Relaxed structures from a DFT study of a neutral C atom on Ge's site in H-covered Ge(001)-2×1

They can include metastable forms and reference structures, such as a clean host or a free molecule. Learned potentials proposed many of the starting structures, and made any amorphous part.

A slab (CGe111H24), relaxed in r2SCAN+rVV10 with the first 32 atoms held:
136
Lattice="11.3144 0 0 0 11.3144 0 0 0 32.5" pbc="T T F"
H 3.415 0.586 6
H 9.072 0.586 6
H 5.071 2.242 6
H 10.728 2.242 6
H 0.586 3.415 6
H 6.244 3.415 6
H 2.242 5.071 6
H 7.899 5.071 6
H 3.415 6.244 6
H 9.072 6.244 6
H 5.071 7.899 6
H 10.728 7.899 6
H 0.586 9.072 6
H 6.244 9.072 6
H 2.242 10.728 6
H 7.899 10.728 6
Ge 4.243 1.414 7
Ge 9.9 1.414 7
Ge 1.414 4.243 7
Ge 7.072 4.243 7
Ge 4.243 7.072 7
Ge 9.9 7.072 7
Ge 1.414 9.9 7
Ge 7.072 9.9 7
Ge 0 0 8.414
Ge 5.657 0 8.414
Ge 2.829 2.829 8.414
Ge 8.486 2.829 8.414
Ge 0 5.657 8.414
Ge 5.657 5.657 8.414
Ge 2.829 8.486 8.414
Ge 8.486 8.486 8.414
Ge 1.416 1.416 9.815
Ge 7.073 1.408 9.827
Ge 4.236 4.245 9.827
Ge 9.908 4.241 9.82
Ge 1.412 7.069 9.822
Ge 7.069 7.079 9.82
Ge 4.245 9.902 9.815
Ge 9.898 9.898 9.822
Ge 2.832 0.003 11.217
Ge 0.017 2.83 11.235
Ge 5.659 2.831 11.229
Ge 2.813 5.655 11.247
Ge 8.483 5.655 11.214
Ge 5.659 8.503 11.235
Ge 11.311 8.482 11.231
Ge 8.483 11.298 11.247
Ge 4.242 1.413 12.633
Ge 9.91 1.414 12.627
Ge 7.078 4.249 12.632
Ge 4.243 7.081 12.627
Ge 9.888 7.06 12.631
Ge 1.42 9.906 12.622
Ge 1.411 4.236 12.689
Ge 7.064 9.897 12.689
Ge 0.013 0.003 14.031
Ge 8.498 2.83 14.03
Ge 5.659 5.67 14.03
Ge 2.832 8.498 14.032
Ge 5.649 0.042 14.085
Ge 2.871 2.821 14.085
Ge 11.259 5.647 14.079
Ge 8.476 8.431 14.079
Ge 1.405 7.073 15.41
Ge 9.901 9.891 15.41
Ge 1.421 1.412 15.462
Ge 7.08 1.488 15.483
Ge 9.832 4.229 15.526
Ge 4.316 4.252 15.483
Ge 7.058 7.004 15.526
Ge 4.241 9.906 15.462
Ge 8.489 -0.001 16.795
Ge 2.828 5.66 16.795
Ge 11.277 8.448 16.805
Ge 2.856 0.027 16.875
Ge 0.001 2.825 16.87
Ge 5.654 8.486 16.871
Ge 5.856 3.027 17.005
Ge 8.286 5.457 17.055
Ge 4.33 1.502 18.242
Ge 9.808 1.451 18.226
C 7.049 4.22 18.232
Ge 1.442 4.271 18.239
Ge 4.28 6.979 18.226
Ge 9.858 7.029 18.244
Ge 1.381 9.866 18.228
Ge 7.1 9.928 18.239
Ge 8.258 3.003 19.437
Ge 5.831 5.43 19.437
Ge 5.686 0.037 19.641
Ge 2.866 2.857 19.641
Ge 0.035 5.698 19.643
Ge 2.819 8.419 19.622
Ge 8.527 8.521 19.643
Ge 11.248 11.304 19.622
Ge 1.406 1.404 20.924
Ge 9.831 4.256 20.864
Ge 7.085 7.002 20.864
Ge 4.233 9.892 20.924
Ge 7.058 1.496 21.067
Ge 4.324 4.229 21.067
Ge 1.423 7.079 21.137
Ge 9.907 9.908 21.137
Ge 11.248 2.809 22.229
Ge 5.638 8.419 22.229
Ge 8.495 5.666 22.301
Ge 2.821 11.306 22.296
Ge 8.477 0.045 22.521
Ge 2.874 5.648 22.52
Ge 5.659 2.83 22.596
Ge 0.008 8.493 22.589
Ge 9.968 1.5 23.848
Ge 1.318 4.148 23.754
Ge 4.329 7.14 23.848
Ge 6.977 9.804 23.754
Ge 4.154 1.325 23.856
Ge 7.166 4.337 23.868
Ge 9.826 6.998 23.859
Ge 1.498 9.984 23.869
Ge 0.521 0.54 25.102
Ge 2.271 2.31 25.066
Ge 9.04 3.377 25.113
Ge 10.819 5.129 25.08
Ge 6.205 6.212 25.113
Ge 7.958 7.99 25.08
Ge 3.368 9.007 25.102
Ge 5.139 10.757 25.067
H 0.137 0.186 26.549
H 2.624 2.75 26.498
H 11.245 5.488 26.514
H 8.317 8.416 26.514
H 3.014 8.623 26.549
H 5.579 11.11 26.498
H 8.685 3.004 26.563
H 5.833 5.857 26.563

A slab (CGe111H24), relaxed in r2SCAN+rVV10 with the first 32 atoms held:
136
Lattice="11.3144 0 0 0 11.3144 0 0 0 32.5" pbc="T T F"
H 3.415 0.586 6
H 9.072 0.586 6
H 5.071 2.242 6
H 10.728 2.242 6
H 0.586 3.415 6
H 6.244 3.415 6
H 2.242 5.071 6
H 7.899 5.071 6
H 3.415 6.244 6
H 9.072 6.244 6
H 5.071 7.899 6
H 10.728 7.899 6
H 0.586 9.072 6
H 6.244 9.072 6
H 2.242 10.728 6
H 7.899 10.728 6
Ge 4.243 1.414 7
Ge 9.9 1.414 7
Ge 1.414 4.243 7
Ge 7.072 4.243 7
Ge 4.243 7.072 7
Ge 9.9 7.072 7
Ge 1.414 9.9 7
Ge 7.072 9.9 7
Ge 0 0 8.414
Ge 5.657 0 8.414
Ge 2.829 2.829 8.414
Ge 8.486 2.829 8.414
Ge 0 5.657 8.414
Ge 5.657 5.657 8.414
Ge 2.829 8.486 8.414
Ge 8.486 8.486 8.414
Ge 1.412 1.412 9.805
Ge 7.063 1.45 9.839
Ge 4.24 4.24 9.812
Ge 9.864 4.252 9.832
Ge 1.45 7.063 9.839
Ge 7.074 7.074 9.804
Ge 4.252 9.864 9.832
Ge 9.902 9.902 9.812
Ge 8.482 0.009 11.208
Ge 11.307 2.833 11.195
Ge 0.009 8.482 11.208
Ge 2.833 11.307 11.195
Ge 5.649 2.89 11.273
Ge 2.89 5.649 11.273
Ge 8.423 5.665 11.26
Ge 5.665 8.423 11.26
Ge 4.235 1.408 12.6
Ge 9.872 1.456 12.601
Ge 1.408 4.235 12.6
Ge 9.896 7.068 12.598
Ge 1.455 9.872 12.601
Ge 7.068 9.896 12.598
Ge 6.883 4.443 12.789
Ge 4.443 6.883 12.789
Ge 0.009 0.009 13.989
Ge 2.888 2.888 13.991
Ge 8.43 2.901 14.009
Ge 11.306 5.649 14.003
C 5.662 5.663 13.987
Ge 2.901 8.43 14.009
Ge 8.415 8.415 13.987
Ge 5.649 11.306 14.003
Ge 4.444 4.444 15.177
Ge 6.871 6.871 15.215
Ge 1.445 1.445 15.412
Ge 7.076 1.414 15.379
Ge 9.9 4.237 15.429
Ge 1.415 7.076 15.379
Ge 4.238 9.9 15.429
Ge 9.871 9.871 15.36
Ge 5.669 2.902 16.693
Ge 2.902 5.669 16.693
Ge 2.823 0.008 16.832
Ge 0.008 2.823 16.832
Ge 8.41 5.646 16.76
Ge 5.646 8.41 16.76
Ge 11.306 8.492 16.759
Ge 8.492 11.306 16.759
Ge 4.268 1.491 18.147
Ge 1.491 4.268 18.147
Ge 9.875 7.098 18.145
Ge 7.098 9.875 18.145
Ge 9.88 1.38 18.204
Ge 7.048 4.212 18.205
Ge 4.212 7.048 18.205
Ge 1.38 9.88 18.204
Ge 5.693 0.035 19.534
Ge 0.035 5.693 19.534
Ge 8.456 2.788 19.607
Ge 2.87 2.87 19.602
Ge 5.622 5.622 19.607
Ge 2.788 8.456 19.607
Ge 8.517 8.517 19.6
Ge 11.28 11.28 19.619
Ge 1.42 1.42 20.909
Ge 9.922 4.246 20.883
Ge 7.072 7.072 20.91
Ge 4.246 9.922 20.883
Ge 7.068 1.393 21.091
Ge 4.244 4.244 21.118
Ge 1.393 7.068 21.091
Ge 9.895 9.895 21.118
Ge 2.837 0.006 22.271
Ge 0.006 2.837 22.271
Ge 8.503 5.657 22.259
Ge 5.658 8.503 22.259
Ge 5.66 2.815 22.552
Ge 2.815 5.66 22.552
Ge 11.312 8.481 22.564
Ge 8.481 11.312 22.564
Ge 4.162 1.329 23.845
Ge 9.985 1.504 23.83
Ge 1.328 4.162 23.845
Ge 7.167 4.319 23.815
Ge 9.816 6.983 23.842
Ge 4.319 7.168 23.815
Ge 6.982 9.816 23.843
Ge 1.504 9.985 23.83
Ge 0.532 0.532 25.087
Ge 2.296 2.296 25.097
Ge 9.017 3.36 25.096
Ge 10.779 5.122 25.105
Ge 6.181 6.181 25.063
Ge 7.944 7.944 25.09
Ge 3.36 9.017 25.096
Ge 5.122 10.779 25.105
H 0.149 0.15 26.527
H 2.67 2.67 26.542
H 8.627 2.975 26.533
H 11.156 5.501 26.547
H 5.793 5.793 26.501
H 8.313 8.313 26.537
H 2.975 8.628 26.533
H 5.502 11.156 26.547
